Relaxed structures: amorphous SiO2/HfO2 with an oxide layer of 50% Mg and 50% Ta

Each slab has the added oxide between SiO2 below and HfO2 above. Learned potentials melted, quenched and relaxed it. DFT then relaxed only its middle, for up to 12 steps.

A slab (Hf24Mg4O110Si24Ta4), relaxed in r2SCAN:
166
Lattice="10.5 0 0 0 10.5 0 0 0 29" pbc="T T F"
O 8.393 4.509 5.12
O 8.244 7.063 5.11
O 7.973 9.884 5.195
O 0.347 5.81 5.331
O 7.394 2.097 5.462
O 5.726 4.216 5.595
O 3.001 4.612 5.624
Si 9.213 5.822 5.646
O 9.852 1.128 5.798
Si 7.237 3.66 5.899
Si 8.248 0.815 5.971
O 0.649 3.451 6.042
Si 8.273 8.459 5.952
Si 1.443 4.853 6.135
O 4.195 2.248 6.231
Si 4.308 3.884 6.318
O 9.821 8.393 6.388
Si 0.405 1.994 6.678
O 1.873 1.411 6.929
O 1.326 9.439 7.198
Si 3.43 1.327 7.319
O 9.158 5.789 7.273
O 7.431 8.527 7.367
O 3.8 10.243 7.423
O 7.784 0.582 7.525
O 7.485 3.846 7.512
O 1.698 5.361 7.665
Si 0.031 8.687 7.791
O 4.382 4.26 7.922
O 3.086 7.684 7.986
Si 2.68 9.255 8.046
O 10.147 2.132 8.074
Si 8.338 4.94 8.37
Si 7.905 9.722 8.405
Si 1.965 6.646 8.604
O 0.535 7.417 8.661
O 9.495 9.501 8.735
O 3.798 1.893 8.791
Si 4.264 3.339 9.299
O 7.535 6.016 9.315
O 9.24 4.137 9.429
Si 9.854 2.626 9.619
O 2.396 9.653 9.567
O 7.216 9.938 9.822
O 2.195 6.297 10.129
O 8.631 1.666 10.159
O 5.576 3.058 10.236
O 3.118 3.886 10.304
O 0.467 2.693 10.733
Si 7.612 6.811 10.723
Si 7.92 0.448 10.908
O 6.243 7.682 10.905
O 8.975 7.693 10.863
Si 2.928 5.266 11.122
Si 2.396 9.328 11.127
O 4.435 5.832 11.273
O 3.651 8.358 11.508
O 0.905 8.773 11.498
O 6.649 1.008 11.737
Si 5.839 2.415 11.716
Si 4.891 7.316 11.711
O 2.648 0.249 11.82
Si 9.803 8.701 11.831
O 8.991 10.11 11.825
O 7.657 5.841 12.021
Mg 0.868 3.471 12.422
O 4.42 2.137 12.484
O 2.075 5.166 12.48
O 6.742 3.449 12.557
Si 3.157 1.252 12.94
O 10.03 4.913 12.997
Ta 8.223 4.485 13.192
O 5.213 7.151 13.286
O 9.872 8.058 13.353
O 1.927 2.121 13.54
Mg 0.734 6.383 13.588
O 9.002 2.731 13.868
O 3.54 0.309 14.248
O 2.721 8.143 14.442
O 0.259 10.335 14.833
O 7.817 4.883 15.007
Hf 4.306 6.899 14.951
Si 3.363 9.455 15.131
Ta 9.757 8.82 15.233
Hf 1.531 1.337 15.547
O 6.72 2.318 15.459
O 3.072 5.426 15.479
O 0.092 6.971 15.541
O 7.988 9.079 15.479
Ta 8.465 2.626 15.654
O 4.744 8.841 15.717
O 0.759 3.143 15.849
O 5.896 6.488 16.106
O 3.259 2.325 16.283
O 2.496 10.05 16.346
O 8.941 1.027 16.432
Mg 5.196 2.145 16.63
Hf 2.352 4.063 16.649
Mg 6.402 9.274 16.694
Ta 7.194 5.401 16.825
O 8.67 3.925 17.183
O 5.729 4.088 17.268
O 8.418 6.819 17.339
O 10.142 8.959 17.28
Hf 0.154 6.779 17.538
O 0.856 0.963 17.554
O 5.911 0.573 17.658
O 1.85 7.655 17.902
O 0.97 4.961 17.962
Hf 1.694 9.621 18.176
Hf 9.514 0.476 18.25
O 6.184 8.059 18.347
O 3.328 4.149 18.557
O 7.202 5.239 18.918
O 8.328 1.966 19.077
O 3.375 9.684 19.078
O 8.096 9.748 19.149
Hf 5.269 4.464 19.196
Hf 9.033 4.037 19.276
Hf 7.976 7.591 19.316
Hf 6.582 0.804 19.458
O 9.614 6.109 19.463
Hf 4.588 8.264 19.549
O 0.282 10.102 19.705
O 5.498 2.608 19.851
O 0.298 3.22 19.926
Hf 1.857 4.649 19.854
O 4.706 6.253 19.928
O 1.649 6.474 20.396
O 5.694 9.652 20.417
O 6.976 7.139 20.971
O 9.276 8.106 21.131
O 8.744 4.011 21.32
O 3.664 4.493 21.515
O 6.295 1.111 21.624
O 6.192 4.558 21.634
O 3.731 7.963 21.64
Hf 10.089 10.023 21.59
O 3.681 1.113 21.675
O 9.002 1.216 21.653
Hf 0.24 6.582 21.841
O 0.91 4.586 21.858
Hf 5.171 2.84 22.011
Hf 5.277 6.373 22.041
Hf 10.339 2.784 22.118
O 0.982 0.927 22.183
O 1.003 8.53 22.388
Hf 5.078 10.052 22.354
Hf 7.852 7.794 22.712
O 5.877 8.321 22.843
Hf 7.764 4.486 23.036
O 9.156 6.219 23.049
Hf 7.631 1.173 23.189
Hf 2.457 4.589 23.16
O 8.591 9.694 23.151
Hf 2.557 1.309 23.322
Hf 2.697 7.935 23.298
O 6.525 2.925 23.519
O 6.726 6.16 23.538
O 3.804 2.91 23.551
O 3.882 6.201 23.56
O 1.428 6.344 23.602
O 9 2.843 23.671
O 1.327 2.919 23.723
O 3.258 9.89 23.746
O 6.015 0.23 23.929

A slab (Hf24Mg4O110Si24Ta4), relaxed in r2SCAN:
166
Lattice="10.5 0 0 0 10.5 0 0 0 29" pbc="T T F"
O 4.413 2.258 5.376
O 3.94 5.146 5.426
O 2.058 3.404 5.565
O 4.41 7.723 5.68
O 2.868 0.084 5.836
O 1.858 6.798 5.835
O 5.436 10.142 5.767
Si 3.628 3.621 5.91
O 9.622 7.086 5.884
O 7.02 7.79 6.042
Si 4.308 0.776 6.124
O 0.536 1.276 6.073
Si 3.434 6.524 6.162
Si 5.616 8.594 6.331
O 0.703 9.109 6.254
O 10.113 3.799 6.405
Si 0.883 2.815 6.494
O 7.891 5.193 6.514
Si 0.564 7.515 6.512
Si 8.194 6.815 6.635
Si 1.424 10.497 6.573
O 8.135 2.381 7.226
Si 8.693 3.921 7.179
O 3.928 3.719 7.499
O 4.317 1.161 7.716
O 3.536 6.479 7.772
O 5.439 8.671 7.948
O 1.507 2.741 8.01
O 0.491 7.145 8.108
O 1.609 0.13 8.195
O 6.822 0.281 8.244
O 8.406 7.182 8.216
Si 7.302 1.797 8.51
Si 4.563 2.6 8.453
O 6.127 2.892 8.551
O 8.848 4.271 8.739
Si 1.221 1.483 8.997
Si 6.03 9.64 9.098
Si 9.74 7.282 9.154
Si 3.038 6.334 9.299
O 10.163 1.363 9.426
O 2.082 5.003 9.599
O 9.759 8.754 9.775
O 3.965 2.965 9.886
O 2.438 7.699 9.906
O 7.84 1.667 10.068
Si 8.502 5.14 10.066
O 4.986 10.377 10.11
O 4.255 5.646 10.238
O 9.813 6.104 10.234
O 7.25 6.152 10.225
O 6.81 8.695 10.172
O 1.89 1.63 10.466
Si 3.306 4.33 10.468
Si 9.256 1.325 10.761
Si 7.138 7.476 11.17
O 8.326 4.163 11.292
Si 9.75 8.848 11.389
Si 2.272 8.17 11.481
O 2.932 9.64 11.568
Si 4.402 10.336 11.659
O 9.454 10.432 11.676
Si 2.569 2.047 11.888
O 2.828 3.734 11.922
O 8.53 7.931 11.932
O 0.695 8.437 11.919
O 9.63 2.238 12.041
O 4.01 1.372 12.074
O 6.197 6.997 12.403
O 2.931 7.09 12.389
O 5.324 9.741 12.803
Ta 9.002 3.888 13.03
O 1.606 1.937 13.164
O 0.106 4.565 13.274
Mg 10.424 1.014 13.5
O 7.675 5.107 13.729
Mg 1.917 3.886 13.844
Si 6.567 6.276 13.799
Mg 3.545 6.899 14.097
O 8.788 2.508 14.448
O 5.151 5.723 14.43
Mg 5.229 10.204 14.646
O 2.242 5.595 14.722
O 5.799 2.783 14.768
O 7.065 7.366 14.887
O 10.387 0.12 15.17
O 3.227 3.247 15.32
O 10.404 7.693 15.259
O 3.556 0.269 15.523
O 6.739 0.519 15.587
Ta 7.386 2.26 15.681
O 2.829 7.869 15.655
Hf 4.903 4.219 15.84
Ta 1.217 6.492 15.98
O 0.057 5.056 16.318
O 5.366 8.967 16.385
Hf 10.156 9.233 16.4
O 6.846 3.932 16.573
Hf 3.201 1.831 16.735
Ta 6.927 7.591 16.763
O 8.19 9.138 16.86
Hf 3.273 9.28 16.93
O 5.602 6.182 17.416
O 8.243 6.489 17.437
O 8.011 1.515 17.462
O 1.998 0.317 17.625
O 1.063 8.263 17.59
O 4.506 3.233 17.675
O 2.002 5.854 17.698
Hf 6.655 10.352 17.689
O 4.864 0.76 17.756
O 1.716 2.862 17.803
O 8.973 3.904 18.176
Hf 0.439 4.449 18.231
Hf 7.287 4.917 18.294
O 6.415 8.503 18.595
O 3.515 8.393 18.771
Hf 1.793 7.154 19.245
Hf 1.401 1.505 19.302
Hf 5.17 2.069 19.341
Hf 8.692 2.201 19.354
Hf 5.074 7.148 19.357
O 6.84 3.264 19.462
O 6.777 0.712 19.636
O 0.224 5.914 19.643
O 10.147 0.572 19.663
O 0.065 3.029 19.689
O 3.355 1.196 19.841
O 3.404 6.032 19.84
O 6.638 5.958 19.854
O 5.093 1.949 21.434
O 8.594 1.949 21.434
O 1.592 1.952 21.436
O 1.592 7.202 21.444
O 5.092 7.2 21.439
O 8.597 7.199 21.442
O 1.595 4.676 21.636
O 5.093 4.675 21.635
O 8.596 4.674 21.634
O 1.595 9.925 21.633
O 5.095 9.924 21.631
O 8.598 9.923 21.634
Hf 3.345 0.539 21.919
Hf 6.847 0.537 21.918
Hf 10.346 0.539 21.921
Hf 3.344 5.79 21.927
Hf 6.846 5.788 21.925
Hf 10.345 5.79 21.928
Hf 1.594 3.202 23.022
Hf 5.094 3.2 23.02
Hf 8.595 3.2 23.02
Hf 1.595 8.455 23.026
Hf 5.095 8.453 23.023
Hf 8.597 8.452 23.025
O 3.347 1.908 23.39
O 6.845 1.908 23.388
O 10.342 1.907 23.393
O 3.343 4.348 23.45
O 6.845 4.348 23.448
O 10.345 4.348 23.45
O 3.35 7.159 23.399
O 6.842 7.16 23.393
O 10.343 7.157 23.402
O 3.344 9.601 23.446
O 6.846 9.601 23.445
O 10.347 9.599 23.449

A slab (Hf24Mg4O110Si24Ta4), relaxed in r2SCAN:
166
Lattice="10.5 0 0 0 10.5 0 0 0 29" pbc="T T F"
O 0.461 9.756 5.214
O 0.655 1.933 5.319
O 9.621 7.134 5.409
O 3.019 0.403 5.646
O 9.746 4.379 5.713
Si 1.363 0.512 5.823
Si 9.87 8.713 5.907
O 8.379 9.39 5.897
Si 10.28 2.947 6.304
O 5.738 10.232 6.326
Si 9.252 5.818 6.357
Si 4.124 10.233 6.704
O 8.962 2.128 6.842
O 7.651 5.815 6.762
O 4.944 6.432 6.84
O 3.642 8.702 6.765
Si 7.14 9.61 6.954
O 2.16 6.698 7.303
O 1.25 0.537 7.439
O 0.056 8.493 7.36
Si 3.674 7.267 7.475
O 0.745 3.134 7.619
Si 6.43 6.566 7.555
O 6.796 8.162 7.618
O 10.139 5.967 7.713
Si 0.728 7.141 7.956
O 7.773 0.113 8.068
O 4.055 0.388 8.197
Si 8.644 1.46 8.294
Si 0.999 1.764 8.476
O 10.058 1.353 9.136
O 7.685 2.41 9.136
O 6.143 5.999 9.076
O 3.961 7.389 9.07
O 2.364 2.06 9.286
Si 3.908 1.528 9.385
O 5.124 2.686 9.403
O 0.621 7.207 9.586
Si 4.985 6.598 10.026
Si 6.596 2.781 10.229
O 4.113 5.489 10.841
O 3.979 0.998 10.921
O 7.313 4.089 10.936
Si 10.374 6.953 11.009
O 5.793 7.534 11.036
O 9.42 5.644 11.286
O 6.345 1.812 11.519
O 9.501 8.227 11.458
O 9.805 3.201 11.949
Si 8.619 4.352 11.906
O 1.186 6.85 11.975
Si 4.816 1.797 12.07
O 4.431 3.378 12.345
Si 4.239 4.966 12.368
Si 5.987 7.409 12.631
O 1.458 1.532 12.672
Si 8.693 8.659 12.815
O 8.007 10.085 12.776
Si 0.212 2.414 13.04
O 5.337 5.94 13.062
O 7.546 7.451 13.097
O 5.224 8.67 13.221
O 2.831 5.206 13.255
O 8 4.395 13.421
Si 1.818 6.547 13.376
O 4.559 1.063 13.471
O 2.716 7.697 14.038
Mg 2.551 0.902 14.143
O 9.708 1.692 14.119
O 9.678 8.676 14.142
O 0.79 3.448 14.274
Mg 8.75 0.034 14.55
O 0.813 6.045 14.548
Hf 5.425 10.035 14.604
Si 7.525 4.372 14.991
O 3.427 9.921 15.152
Ta 2.048 4.508 15.34
O 7.224 9.57 15.31
O 3.586 3.312 15.39
O 6.232 3.414 15.38
O 6.987 5.823 15.392
Mg 0.014 7.722 15.625
O 1.378 1.245 15.813
O 8.846 3.816 15.822
Ta 3.269 8.127 15.841
O 5.143 8.207 15.846
Ta 10.212 2.42 15.934
Hf 7.239 7.678 15.992
O 5.353 1.105 16.107
Si 4.968 2.696 16.098
O 2.703 6.118 16.215
O 9.004 1.04 16.335
O 1.581 8.8 16.493
O 8.98 7.254 16.654
O 1.033 4.011 16.776
Hf 1.573 0.108 17.518
O 4.592 2.719 17.72
O 10.266 9.745 17.898
O 0.175 1.881 17.986
O 6.641 7.471 17.955
O 3.606 7.708 17.972
O 7.161 10.063 18.058
O 3.581 10.474 18.065
O 7.204 5.002 18.19
O 4.01 5.09 18.237
Mg 9.032 6.054 18.249
Hf 5.506 0.787 18.317
O 7.252 2.095 18.27
O 0.371 6.902 18.256
Hf 8.836 0.677 18.411
Hf 2.173 6.178 18.386
Ta 5.633 5.912 18.7
O 9.367 4.393 19.297
O 1.923 4.512 19.492
Hf 0.021 8.503 19.542
O 1.687 9.752 19.519
Hf 0.405 3.144 19.619
Hf 3.812 3.365 19.597
Hf 7.517 3.5 19.598
Hf 7.16 8.671 19.605
Hf 3.534 8.933 19.607
O 5.394 9.756 19.787
O 8.883 9.767 19.938
O 5.278 1.916 20.043
O 2.174 2.07 20.014
O 5.631 4.499 20.042
O 8.809 7.231 19.953
O 9.074 1.989 20.086
O 5.501 7.184 20.114
O 2.159 7.279 20.085
O 0.248 3.15 21.716
O 3.746 3.152 21.714
O 7.247 3.153 21.714
O 0.251 8.403 21.71
O 3.749 8.402 21.712
O 7.251 8.403 21.711
O 0.248 0.624 21.91
O 3.748 0.625 21.907
O 7.25 0.627 21.908
O 0.245 5.875 21.911
O 3.749 5.875 21.909
O 7.246 5.875 21.909
Hf 1.998 1.739 22.198
Hf 5.499 1.739 22.196
Hf 9 1.74 22.199
Hf 1.997 6.989 22.194
Hf 5.498 6.99 22.195
Hf 8.996 6.989 22.197
Hf 0.247 4.403 23.3
Hf 3.747 4.402 23.299
Hf 7.245 4.402 23.299
Hf 0.248 9.65 23.297
Hf 3.748 9.653 23.296
Hf 7.249 9.653 23.296
O 1.998 0.298 23.724
O 5.497 0.299 23.721
O 8.997 0.299 23.726
O 1.998 3.107 23.671
O 5.497 3.106 23.669
O 8.999 3.108 23.671
O 1.997 5.548 23.722
O 5.497 5.549 23.723
O 8.994 5.548 23.725
O 1.997 8.357 23.665
O 5.5 8.358 23.666
O 8.998 8.358 23.667

A slab (Hf24Mg4O110Si24Ta4), relaxed in r2SCAN:
166
Lattice="10.5 0 0 0 10.5 0 0 0 29" pbc="T T F"
O 3.448 8.718 5.193
O 0.634 7.739 5.347
O 6.03 9.548 5.322
O 8.596 8.468 5.681
O 4.009 0.845 5.789
Si 2.166 7.961 5.918
Si 4.506 9.771 5.904
O 7.993 0.663 5.954
O 9.42 3.087 6.072
O 2.666 6.396 6.145
Si 7.485 9.611 6.095
O 9.349 5.873 6.164
Si 9.773 7.464 6.237
O 10.472 0.589 6.338
O 3.148 3.468 6.256
Si 9.185 1.55 6.632
Si 3.411 1.947 6.851
Si 9.834 4.478 6.878
Si 2.521 4.906 6.853
O 0.948 4.583 7.027
O 1.863 9.152 7.033
Si 1.078 0.036 7.394
O 2.069 1.305 7.51
O 4.611 9.432 7.502
O 7.209 9.273 7.658
O 10.144 7.732 7.814
O 4.399 2.02 8.149
O 8.902 1.745 8.232
O 3.348 5.159 8.21
O 9.188 4.302 8.366
Si 5.838 8.989 8.456
O 0.243 10.16 8.734
O 5.655 7.423 8.845
Si 10.089 8.711 9.183
Si 9.307 2.974 9.273
Si 4.509 2.097 9.733
Si 3.386 4.95 9.803
O 6.53 4.909 9.876
O 8.678 9.071 9.924
O 6.127 9.626 9.917
O 0.285 3.162 9.965
O 6.065 2.283 10.078
Si 5.922 6.402 10.062
O 3.794 3.468 10.226
O 0.427 7.899 10.305
O 3.87 0.858 10.495
O 1.964 5.213 10.469
O 8.364 3.111 10.565
O 4.37 6.033 10.581
Si 6.822 3.535 10.732
Si 7.315 8.925 10.821
O 7.062 7.226 10.873
Si 0.707 4.344 11.022
O 10.218 5.563 11.394
Si 0.044 7.169 11.72
Si 3.819 0.63 12.124
O 6.449 3.748 12.293
O 1.131 3.609 12.392
O 9.226 7.674 12.423
O 7.101 9.236 12.361
O 2.372 1.249 12.528
O 3.981 9.641 12.536
Mg 3.93 6.041 12.728
O 1.275 7.458 12.746
O 4.928 1.646 12.817
O 5.531 6.93 12.948
Si 1.276 2.184 13.15
O 10.385 1.334 13.18
Hf 7.463 7.118 13.208
Si 5.287 3.143 13.306
O 4.032 4.139 13.27
Mg 5.327 8.876 13.585
O 2.786 6.274 14.328
Si 1.605 7.371 14.364
O 8.208 5.73 14.537
Mg 2.657 4.405 14.638
O 1.604 2.697 14.668
O 6.921 8.178 14.729
O 5.859 3.072 14.847
Ta 9.6 1.069 14.893
O 2.13 8.757 15.043
O 0.305 6.806 15.172
O 8.614 10.115 15.208
O 8.452 2.472 15.252
O 4.757 9.238 15.474
O 2.905 0.612 15.999
Ta 9.27 5.979 16.019
Si 3.26 9.498 15.998
O 0.274 1.017 16.299
Ta 6.85 2.436 16.343
Hf 7.054 9.197 16.334
O 6.465 0.706 16.387
O 3.022 3.833 16.414
O 10.039 4.316 16.397
Ta 2.036 2.151 16.634
O 8.629 7.745 16.731
O 3.107 8.991 17.553
O 8.073 5.37 17.671
O 5.787 3.103 17.794
O 5.873 8.737 17.929
O 8.258 2.312 18.055
O 0.677 2.54 18.1
O 2.878 6 18.05
O 3.186 2.221 18.169
Hf 3.998 4.26 18.241
O 5.394 5.872 18.153
O 10.495 6.155 18.208
O 0.425 9.488 18.194
Mg 9.829 0.717 18.271
Hf 9.546 4.083 18.403
O 8.284 9.834 18.387
Hf 4.198 7.54 18.474
Hf 9.587 8.048 18.514
Hf 6.89 5.841 19.525
Hf 6.742 2.599 19.62
Hf 1.522 5.969 19.624
Hf 6.775 9.307 19.642
O 8.007 7.553 19.703
Hf 1.743 9.477 19.711
Hf 1.84 2.247 19.798
O 2.733 4.186 19.797
O 8.037 4.169 19.894
O 2.8 7.722 19.909
O 2.846 0.547 20.011
O 6.079 0.705 19.98
O 0.241 0.793 20.118
O 5.451 4.125 20.084
O 0.226 4.265 20.082
O 5.478 7.659 20.143
O 0.291 7.742 20.181
O 6.675 2.441 21.783
O 1.425 2.451 21.782
O 1.428 5.94 21.776
O 6.677 5.944 21.779
O 1.427 9.443 21.781
O 6.678 9.438 21.782
O 4.15 2.441 21.975
O 9.398 2.446 21.973
O 4.152 5.941 21.973
O 9.401 5.943 21.969
O 4.152 9.44 21.973
O 9.403 9.446 21.975
Hf 0.016 0.697 22.265
Hf 5.266 0.69 22.266
Hf 0.018 4.195 22.263
Hf 5.267 4.192 22.265
Hf 0.018 7.692 22.26
Hf 5.27 7.69 22.266
Hf 2.681 2.442 23.364
Hf 7.932 2.443 23.366
Hf 2.683 5.94 23.361
Hf 7.935 5.941 23.363
Hf 2.683 9.44 23.363
Hf 7.933 9.441 23.364
O 1.389 0.698 23.735
O 6.638 0.692 23.735
O 1.39 4.198 23.738
O 6.641 4.195 23.735
O 1.391 7.692 23.732
O 6.642 7.693 23.739
O 3.829 0.689 23.788
O 9.079 0.694 23.791
O 3.832 4.191 23.789
O 9.082 4.193 23.788
O 3.832 7.69 23.789
O 9.083 7.691 23.785

A slab (Hf24Mg4O110Si24Ta4), relaxed in r2SCAN:
166
Lattice="10.5 0 0 0 10.5 0 0 0 29" pbc="T T F"
O 0.962 0.732 5.446
O 6.463 9.793 5.392
O 8.982 10.395 5.453
O 8.366 7.775 5.63
O 3.79 0.089 5.674
O 9.45 2.54 5.694
O 7.145 3.904 5.773
O 9.337 5.275 6.003
Si 7.912 9.303 5.971
Si 9.97 1.032 6.053
O 4.889 5.607 6.076
O 4.597 8.189 6.12
Si 5.062 9.721 6.23
Si 2.286 0.317 6.31
O 4.737 3.018 6.316
Si 8.681 3.822 6.341
Si 5.747 4.28 6.508
Si 9.066 6.73 6.685
Si 4.341 6.861 6.981
O 0.046 7.358 7.015
O 1.889 9.407 7.021
O 2.49 1.681 7.183
O 2.732 6.909 7.326
Si 3.699 2.698 7.506
Si 1.471 7.931 7.579
O 7.829 9.237 7.605
O 9.979 0.842 7.669
O 5.452 10.163 7.769
O 8.011 6.479 7.944
O 8.748 3.639 7.961
O 3.157 4.156 8.046
O 6.177 4.528 8.058
O 5.326 6.929 8.291
O 4.516 2.015 8.725
O 0.675 4.201 8.685
Si 6.609 5.971 8.665
Si 6.807 9.943 8.659
O 7.636 0.854 8.818
Si 9.226 0.852 9.08
O 1.209 8.456 9.098
Si 2.116 4.573 9.21
Si 9.758 3.71 9.255
O 1.655 6.07 9.693
O 9.589 9.944 9.787
O 9.678 2.209 9.885
O 6.547 9.354 10.134
Si 4.853 2.169 10.346
O 6.578 5.878 10.274
Si 0.187 8.864 10.263
O 9.702 4.862 10.45
O 2.484 3.877 10.644
O 6.211 1.386 10.714
O 5.204 3.692 10.73
Si 0.359 6.01 10.743
O 10.088 7.419 10.781
Si 5.538 5.161 11.317
O 3.813 1.466 11.426
Si 6.552 10.455 11.358
O 4.035 5.844 11.452
O 0.874 9.542 11.525
Si 2.764 4.915 11.899
O 7.982 0.031 12.062
O 1.293 5.718 12.103
O 5.468 10.147 12.492
Si 4.063 0.44 12.699
O 6.207 5.182 12.767
O 2.999 9.754 12.758
O 3.075 4.212 13.299
Ta 1.233 9.397 13.388
O 9.691 9.254 13.514
Si 8.606 10.472 13.54
O 10.46 4.234 13.993
O 1.587 7.747 14.046
O 9.104 1.387 14.067
O 4.022 1.148 14.168
Mg 0.918 5.941 14.237
Mg 0.405 2.3 14.321
O 1.297 0.541 14.405
O 7.975 6.827 14.554
Hf 6.557 5.316 14.677
O 7.614 9.877 14.748
O 5.232 3.743 15.149
O 8.022 4.058 15.233
Ta 3.402 4.141 15.261
Si 9.613 4.34 15.379
O 2.518 5.757 15.422
Ta 8.587 8.369 15.429
O 2.243 2.717 15.457
Mg 3.339 7.53 15.636
Ta 2.904 0.735 15.721
O 5.247 6.446 15.727
O 3.069 9.446 15.693
Mg 8.3 1.819 15.871
O 10.266 8.999 15.937
O 10.062 2.881 16.037
O 10.124 5.793 15.968
O 4.006 1.255 17.249
O 6.885 1.504 17.188
O 8.053 8.115 17.186
O 1.46 0.794 17.276
O 3.888 4.301 17.373
O 9.334 0.848 17.528
O 6.44 4.481 17.561
O 3.676 7.514 17.592
O 1.247 4.266 17.72
Hf 5.471 2.713 17.835
Hf 5.089 6.073 17.797
Hf 0.143 9.716 17.816
O 9.225 4.256 17.949
O 0.859 7.781 17.883
Hf 0.126 2.553 18.03
Hf 0.115 5.909 18.055
Hf 7.892 0.971 19.041
O 6.669 6.463 19.033
Hf 2.938 0.754 19.094
Hf 2.696 4.261 19.164
Hf 7.753 4.603 19.164
Hf 2.554 7.908 19.18
Hf 7.749 8.175 19.226
O 6.769 9.817 19.226
O 1.552 9.735 19.272
O 1.673 2.423 19.356
O 6.82 2.724 19.402
O 4.192 2.582 19.518
O 1.603 6.007 19.476
O 9.227 6.237 19.535
O 9.364 9.518 19.451
O 9.428 2.372 19.633
O 4.132 5.853 19.583
O 3.978 9.569 19.607
O 2.949 0.83 21.244
O 8.202 0.835 21.23
O 8.202 4.331 21.23
O 2.952 7.817 21.244
O 8.204 7.829 21.227
O 2.95 4.319 21.251
O 0.227 0.831 21.439
O 5.472 0.831 21.428
O 0.227 4.33 21.443
O 5.474 4.329 21.433
O 0.23 7.832 21.434
O 5.476 7.827 21.424
Hf 4.355 2.579 21.73
Hf 9.611 2.582 21.722
Hf 4.357 6.077 21.729
Hf 9.613 6.081 21.718
Hf 4.359 9.578 21.721
Hf 9.614 9.581 21.719
Hf 1.694 0.827 22.831
Hf 6.943 0.832 22.813
Hf 1.692 4.326 22.835
Hf 6.946 4.332 22.815
Hf 1.694 7.827 22.828
Hf 6.945 7.831 22.81
O 2.986 2.572 23.208
O 5.794 2.581 23.249
O 8.233 2.585 23.187
O 2.985 6.076 23.203
O 5.795 6.085 23.249
O 8.234 6.085 23.182
O 2.986 9.573 23.192
O 5.794 9.581 23.242
O 8.233 9.582 23.18
O 0.542 2.579 23.259
O 0.542 6.082 23.255
O 0.543 9.579 23.256
